Relaxed surfaces of CdF4Na4O (P4/nmm)

Miller indices refer to the conventional cell with roughly a = 3.2 Å, c = 23.3 Å. A slab's termination, or an adsorbate's site, needn't be the most stable one. Unless it was free, the lattice is the bulk crystal's, which may come from another functional.

A (001) slab (2 Cd, 8 F, 8 Na and 2 O atoms), relaxed in r2SCAN with the first 12 atoms held:
20
Lattice="3.2565 0 0 0 3.2565 0 0 0 35.7586" pbc="T T F"
Na 1.628 0 12.023
F 0 1.628 12.025
F 1.628 0 14.319
Na 0 1.628 14.319
Na 1.628 0 16.614
F 0 1.628 16.614
F 1.628 0 18.909
Na 0 1.628 18.91
Na 1.628 0 21.201
F 0 1.628 21.208
F 1.628 0 23.488
Na 0 1.628 23.523
Na 1.628 0 7.448
F 0 1.628 7.43
F 1.628 0 9.729
Na 0 1.628 9.727
Cd 1.628 0 25.946
O 0 1.628 25.907
O 1.628 0 28.327
Cd 0 1.628 28.304

A (001) slab (2 Cd, 8 F, 8 Na and 2 O atoms), relaxed in r2SCAN:
20
Lattice="3.2565 0 0 0 3.2565 0 0 0 35.8476" pbc="T T F"
Na 1.628 0 7.415
F 0 1.628 7.397
F 1.628 0 9.697
Na 0 1.628 9.696
Na 1.628 0 11.99
F 0 1.628 11.997
F 1.628 0 14.279
Na 0 1.628 14.313
Cd 1.628 0 16.745
O 0 1.628 16.7
O 1.628 0 19.147
Cd 0 1.628 19.102
Na 1.628 0 21.534
F 0 1.628 21.569
F 1.628 0 23.851
Na 0 1.628 23.858
Na 1.628 0 26.152
F 0 1.628 26.15
Na 0 1.628 28.432
F 1.628 0 28.45

A (110) slab (10 Cd, 40 F, 40 Na and 10 O atoms), relaxed in r2SCAN:
100
Lattice="4.6054 0 0 0 23.3223 0 0 0 24.0309" pbc="T T F"
Cd 1.151 1.129 7.43
O 3.454 1.16 7.394
F 1.151 3.535 7.371
Na 3.454 3.541 7.374
Na 1.151 5.887 7.424
F 3.454 5.876 7.405
F 1.151 8.195 7.418
Na 3.454 8.196 7.432
Na 1.151 10.507 7.437
F 3.454 10.506 7.422
F 1.151 12.816 7.422
Na 3.454 12.816 7.437
Na 1.151 15.127 7.432
F 3.454 15.127 7.418
F 1.151 17.446 7.405
Na 3.454 17.436 7.424
Na 1.151 19.781 7.374
F 3.454 19.788 7.371
O 1.151 22.163 7.394
Cd 3.454 22.193 7.43
O 1.151 1.224 9.726
Cd 3.454 1.177 9.712
Na 1.151 3.588 9.706
F 3.454 3.629 9.689
F 1.151 5.898 9.705
Na 3.454 5.907 9.707
Na 1.151 8.204 9.713
F 3.454 8.204 9.717
F 1.151 10.508 9.72
Na 3.454 10.509 9.716
Na 1.151 12.814 9.716
F 3.454 12.814 9.72
F 1.151 15.118 9.717
Na 3.454 15.118 9.713
Na 1.151 17.415 9.707
F 3.454 17.424 9.705
F 1.151 19.693 9.689
Na 3.454 19.734 9.706
Cd 1.151 22.146 9.712
O 3.454 22.099 9.726
Cd 1.151 1.173 12.015
O 3.454 1.225 12.015
F 1.151 3.642 12.015
Na 3.454 3.595 12.015
Na 1.151 5.917 12.015
F 3.454 5.909 12.015
F 1.151 8.209 12.015
Na 3.454 8.208 12.015
Na 1.151 10.51 12.015
F 3.454 10.509 12.015
F 1.151 12.813 12.015
Na 3.454 12.812 12.015
Na 1.151 15.114 12.015
F 3.454 15.113 12.015
F 1.151 17.414 12.015
Na 3.454 17.406 12.015
Na 1.151 19.727 12.015
F 3.454 19.68 12.015
O 1.151 22.097 12.015
Cd 3.454 22.149 12.015
O 1.151 1.224 14.305
Cd 3.454 1.177 14.319
Na 1.151 3.588 14.325
F 3.454 3.629 14.342
F 1.151 5.898 14.326
Na 3.454 5.907 14.323
Na 1.151 8.204 14.317
F 3.454 8.204 14.314
F 1.151 10.508 14.311
Na 3.454 10.509 14.315
Na 1.151 12.814 14.315
F 3.454 12.814 14.311
F 1.151 15.118 14.314
Na 3.454 15.118 14.317
Na 1.151 17.415 14.323
F 3.454 17.424 14.326
F 1.151 19.693 14.342
Na 3.454 19.734 14.325
Cd 1.151 22.146 14.319
O 3.454 22.099 14.305
Cd 1.151 1.129 16.601
O 3.454 1.16 16.636
Na 1.151 5.887 16.607
F 3.454 5.876 16.625
F 1.151 8.195 16.613
Na 3.454 8.196 16.599
Na 1.151 10.507 16.594
F 3.454 10.506 16.609
F 1.151 12.816 16.609
Na 3.454 12.816 16.594
Na 1.151 15.127 16.599
F 3.454 15.127 16.613
F 1.151 17.446 16.625
Na 3.454 17.436 16.607
O 1.151 22.163 16.636
Cd 3.454 22.193 16.601
F 1.151 3.535 16.66
Na 3.454 3.541 16.657
Na 1.151 19.781 16.657
F 3.454 19.788 16.66

A (111) slab (10 Cd, 40 F, 40 Na and 10 O atoms), relaxed in r2SCAN with the first 36 atoms held:
100
Lattice="4.6054 0 0 2.3027 23.4357 0 0 0 26.0538" pbc="T T F"
F 5.757 19.248 11.054
Na 3.454 19.283 11.057
O 3.454 21.655 11.292
Cd 5.757 21.699 11.296
Cd 1.151 0.605 11.527
O 3.454 0.649 11.531
Na 3.454 3.021 11.766
F 1.151 3.056 11.769
Na 1.151 5.333 11.994
F 3.454 5.325 11.993
F 1.151 7.614 12.219
Na 3.454 7.612 12.219
Na 1.151 9.897 12.445
F 3.454 9.897 12.445
Na 3.454 12.181 12.67
F 5.757 12.181 12.67
F 3.454 14.464 12.896
Na 5.757 14.466 12.896
Na 3.454 16.746 13.121
F 5.757 16.753 13.121
F 3.454 19.022 13.345
Na 5.757 19.057 13.349
O 5.757 21.429 13.583
Cd 3.454 21.473 13.587
O 1.151 0.423 13.823
Cd 3.454 0.379 13.819
Na 1.151 2.795 14.057
F 3.454 2.83 14.061
F 1.151 5.099 14.285
Na 3.454 5.106 14.285
Na 1.151 7.386 14.511
F 3.454 7.387 14.511
F 1.151 9.671 14.736
Na 3.454 9.671 14.736
F 3.454 11.955 14.962
Na 5.757 11.955 14.962
Na 1.151 6.027 7.399
F 3.454 6.008 7.392
F 1.151 8.214 7.675
Na 3.454 8.204 7.686
Na 1.151 10.451 7.909
F 3.454 10.451 7.894
Na 3.454 12.707 8.126
F 5.757 12.711 8.11
F 3.454 14.981 8.328
Na 5.757 14.98 8.342
F 5.757 17.269 8.545
Na 3.454 17.256 8.558
F 3.454 19.577 8.739
Na 5.757 19.577 8.747
O 5.757 21.93 8.988
Cd 3.454 21.962 9.023
O 1.151 0.802 9.216
Cd 3.454 0.765 9.243
Na 1.151 3.131 9.474
F 3.454 3.137 9.459
F 1.151 5.471 9.608
Na 3.454 5.486 9.6
Na 1.151 7.847 9.939
F 3.454 7.839 9.945
F 1.151 10.149 10.174
Na 3.454 10.148 10.169
F 3.454 12.438 10.394
Na 5.757 12.437 10.391
Na 3.454 14.719 10.611
F 5.757 14.719 10.614
F 3.454 17.002 10.829
Na 5.757 16.993 10.831
Na 3.454 14.236 15.185
F 5.757 14.237 15.182
F 3.454 16.522 15.415
Na 5.757 16.511 15.412
Na 3.454 18.812 15.632
F 5.757 18.767 15.645
O 3.454 21.164 15.843
Cd 5.757 21.213 15.863
Cd 1.151 0.119 16.107
O 3.454 0.187 16.098
F 1.151 2.648 16.518
Na 3.454 2.595 16.473
Na 1.151 4.939 16.539
F 3.454 4.923 16.559
F 1.151 7.192 16.799
Na 3.454 7.188 16.785
Na 1.151 9.463 17.009
F 3.454 9.462 17.025
Na 3.454 11.738 17.234
F 5.757 11.74 17.249
F 3.454 14.018 17.472
Na 5.757 14.018 17.459
Na 3.454 16.292 17.685
F 5.757 16.302 17.705
F 3.454 18.594 17.962
Na 5.757 18.591 17.956
Cd 3.454 20.959 18.131
O 5.757 20.925 18.158
O 3.454 23.199 18.394
Cd 5.757 23.182 18.368
Na 1.151 1.997 18.729
F 3.454 2.006 18.754

A (112) slab (10 Cd, 40 F, 40 Na and 10 O atoms), relaxed in r2SCAN:
100
Lattice="4.6054 0 0 0 23.7727 0 0 0 26.081" pbc="T T F"
Na 1.151 5.839 7.38
F 3.454 5.82 7.369
F 1.151 19.902 7.722
Na 3.454 19.908 7.748
F 1.151 7.986 7.87
Na 3.454 7.975 7.882
Na 1.151 10.176 8.346
F 3.454 10.178 8.329
Cd 1.151 22.109 8.332
O 3.454 22.095 8.306
O 1.151 0.548 8.786
Cd 3.454 0.516 8.809
F 1.151 12.384 8.789
Na 3.454 12.378 8.806
Na 1.151 2.808 9.241
F 3.454 2.81 9.225
F 3.454 14.586 9.244
Na 1.151 14.59 9.258
F 1.151 5.094 9.529
Na 3.454 5.111 9.527
F 1.151 16.801 9.679
Na 3.454 16.781 9.704
Na 1.151 19.102 9.934
F 3.454 19.053 9.885
Na 1.151 7.409 10.089
F 3.454 7.402 10.092
O 1.151 21.467 10.547
Cd 3.454 21.539 10.549
F 1.151 9.664 10.569
Na 3.454 9.663 10.567
Na 1.151 11.91 11.037
F 3.454 11.909 11.04
Cd 1.151 0.058 11.051
O 3.454 0.107 11.077
Na 3.454 2.429 11.521
F 1.151 2.47 11.509
F 1.151 14.149 11.506
Na 3.454 14.148 11.502
Na 1.151 4.707 11.868
F 3.454 4.697 11.854
Na 1.151 16.392 11.933
F 3.454 16.399 11.942
F 1.151 6.943 12.324
Na 3.454 6.943 12.324
F 1.151 18.633 12.271
Na 3.454 18.68 12.279
Na 1.151 9.2 12.804
F 3.454 9.197 12.803
Cd 1.151 21.048 12.781
O 3.454 21.002 12.771
F 1.151 11.453 13.278
Na 3.454 11.45 13.277
O 1.151 23.421 13.31
Cd 3.454 23.375 13.3
Na 1.151 1.97 13.802
F 3.454 2.017 13.81
Na 1.151 13.707 13.757
F 3.454 13.707 13.757
F 1.151 4.251 14.139
Na 3.454 4.258 14.148
Na 3.454 15.943 14.213
F 1.151 15.953 14.227
Na 1.151 6.502 14.579
F 3.454 6.501 14.575
Na 1.151 18.221 14.56
F 3.454 18.18 14.572
F 1.151 8.741 15.041
Na 3.454 8.74 15.044
O 1.151 20.543 15.004
Cd 3.454 20.592 15.03
Na 1.151 10.987 15.514
F 3.454 10.986 15.512
Cd 1.151 22.884 15.532
O 3.454 22.956 15.534
F 1.151 13.248 15.989
Na 3.454 13.241 15.992
Na 3.454 1.548 16.148
F 1.151 1.597 16.196
F 3.454 3.849 16.402
Na 1.151 3.869 16.377
Na 1.151 15.539 16.554
F 3.454 15.556 16.552
F 1.151 6.064 16.837
Na 3.454 6.06 16.823
Na 3.454 17.842 16.84
F 1.151 17.84 16.856
Na 1.151 8.272 17.275
F 3.454 8.266 17.292
Cd 1.151 20.134 17.272
O 3.454 20.102 17.295
Na 3.454 10.474 17.735
Cd 3.454 22.313 17.749
F 1.151 10.472 17.752
O 1.151 22.328 17.775
Na 1.151 12.675 18.199
F 3.454 12.664 18.211
Na 1.151 0.742 18.333
F 3.454 0.748 18.359
F 1.151 14.83 18.712
Na 3.454 14.811 18.701
